Relaxed structures: In0.5625Ga0.4375As/In0.25Ga0.75As on In0.25Ga0.75As(001)

Each layer is strained to the substrate's lattice, and an alloy is one quasirandom cell.

Bulk In0.5625Ga0.4375As, strained in its (001) plane (16 As, 7 Ga and 9 In atoms), relaxed in r2SCAN+rVV10:
32
Lattice="8.1459 0 0 0 8.1459 0 0 0 12.0609" pbc="T T T"
Ga 4.115 4.111 0.806
In 8.114 4.107 0.803
In 4.11 8.108 0.813
In 8.105 8.098 0.813
As 2.133 4.177 2.235
As 6.023 4.076 2.348
As 2.034 8.036 2.379
As 6.107 0.004 2.492
In 2.049 2.085 3.794
Ga 6.09 2.092 3.807
Ga 2.055 6.052 3.786
Ga 6.093 6.061 3.796
As 0 6.005 5.166
As 4.073 6.02 5.192
As 4.175 2.13 5.302
As 8.039 2.138 5.277
Ga 4.107 4.112 6.721
Ga 8.11 4.109 6.717
In 4.109 8.112 6.735
In 8.102 8.109 6.733
As 2.038 4.078 8.056
As 6.106 4.177 8.175
As 2.043 0.008 8.268
As 6.093 8.044 8.387
In 2.064 2.106 9.773
In 6.088 2.096 9.779
Ga 6.088 6.05 9.769
In 2.06 6.051 9.767
As 8.042 6.092 11.211
As 0.006 2.037 11.335
As 4.18 6.002 11.309
As 4.075 2.144 11.432

A superlattice of the two layers (48 As, 28 Ga and 20 In atoms), relaxed in r2SCAN:
96
Lattice="8.1459 0 0 0 8.1459 0 0 0 35.3762" pbc="T T T"
In 8.097 4.081 0.808
Ga 4.138 4.087 0.872
In 4.127 8.138 0.88
In 8.082 8.133 0.865
As 2.121 4.147 2.252
As 6.041 4.071 2.407
As 2.027 8.06 2.41
As 6.109 0.011 2.565
Ga 2.049 6.048 3.791
Ga 6.099 6.06 3.849
In 2.045 2.087 3.852
Ga 6.096 2.096 3.872
As 0.011 6.006 5.203
As 4.063 6.017 5.22
As 8.042 2.138 5.335
As 4.173 2.132 5.352
Ga 4.102 4.117 6.761
Ga 8.114 4.115 6.759
In 4.104 8.107 6.776
In 8.107 8.105 6.778
As 2.037 4.084 8.097
As 6.107 4.18 8.21
As 2.042 0.01 8.314
As 6.094 8.043 8.426
In 2.06 2.114 9.811
In 6.095 2.1 9.817
Ga 6.094 6.048 9.805
In 2.055 6.052 9.807
As 4.18 6 11.33
As 8.042 6.075 11.256
As 0.009 2.05 11.384
As 4.073 2.148 11.459
Ga 4.111 4.117 12.89
In 8.119 4.108 12.939
In 4.105 8.106 12.884
In 8.109 8.093 12.898
As 5.992 4.079 14.449
As 2.16 4.191 14.356
As 2.04 8.022 14.459
As 6.101 0 14.553
In 2.081 2.067 15.868
Ga 6.062 2.073 15.876
Ga 2.087 6.07 15.914
Ga 6.07 6.078 15.878
As 8.128 5.994 17.219
As 8.039 2.153 17.281
As 4.179 2.032 17.422
As 4.106 6.106 17.361
In 8.089 8.131 18.715
Ga 4.125 4.081 18.78
Ga 8.086 4.088 18.752
Ga 4.138 8.131 18.785
As 2.025 4.071 20.049
As 2.119 0.002 20.119
As 6.112 4.082 20.262
As 6.039 8.14 20.333
In 2.044 2.055 21.682
Ga 6.096 2.052 21.708
In 2.044 6.091 21.678
Ga 6.096 6.096 21.694
As 4.157 2.045 23.206
As 8.057 2.035 23.19
As 4.171 6.098 23.179
As 8.043 6.108 23.162
Ga 4.118 4.087 24.566
Ga 8.094 4.087 24.564
Ga 4.12 8.128 24.569
Ga 8.095 8.128 24.566
As 2.043 4.157 25.876
As 2.034 8.056 25.894
As 6.109 0 26.024
As 6.096 4.071 26.005
In 2.051 2.044 27.396
Ga 6.096 2.048 27.4
Ga 2.051 6.093 27.374
Ga 6.1 6.096 27.393
As 8.04 2.115 28.843
As 8.138 6.035 28.754
As 4.089 6.11 28.813
As 4.18 2.03 28.901
Ga 4.119 4.089 30.243
Ga 8.089 4.096 30.249
Ga 4.13 8.124 30.258
In 8.092 8.125 30.316
As 2.035 4.075 31.536
As 2.162 0 31.663
As 6.096 4.092 31.734
As 5.983 8.135 31.86
In 2.082 2.078 33.196
Ga 6.059 2.075 33.2
In 2.084 6.07 33.198
Ga 6.061 6.077 33.203
As 8.048 2.02 34.612
As 8.042 6.123 34.599
As 4.168 2.145 34.764
As 4.18 6.007 34.75
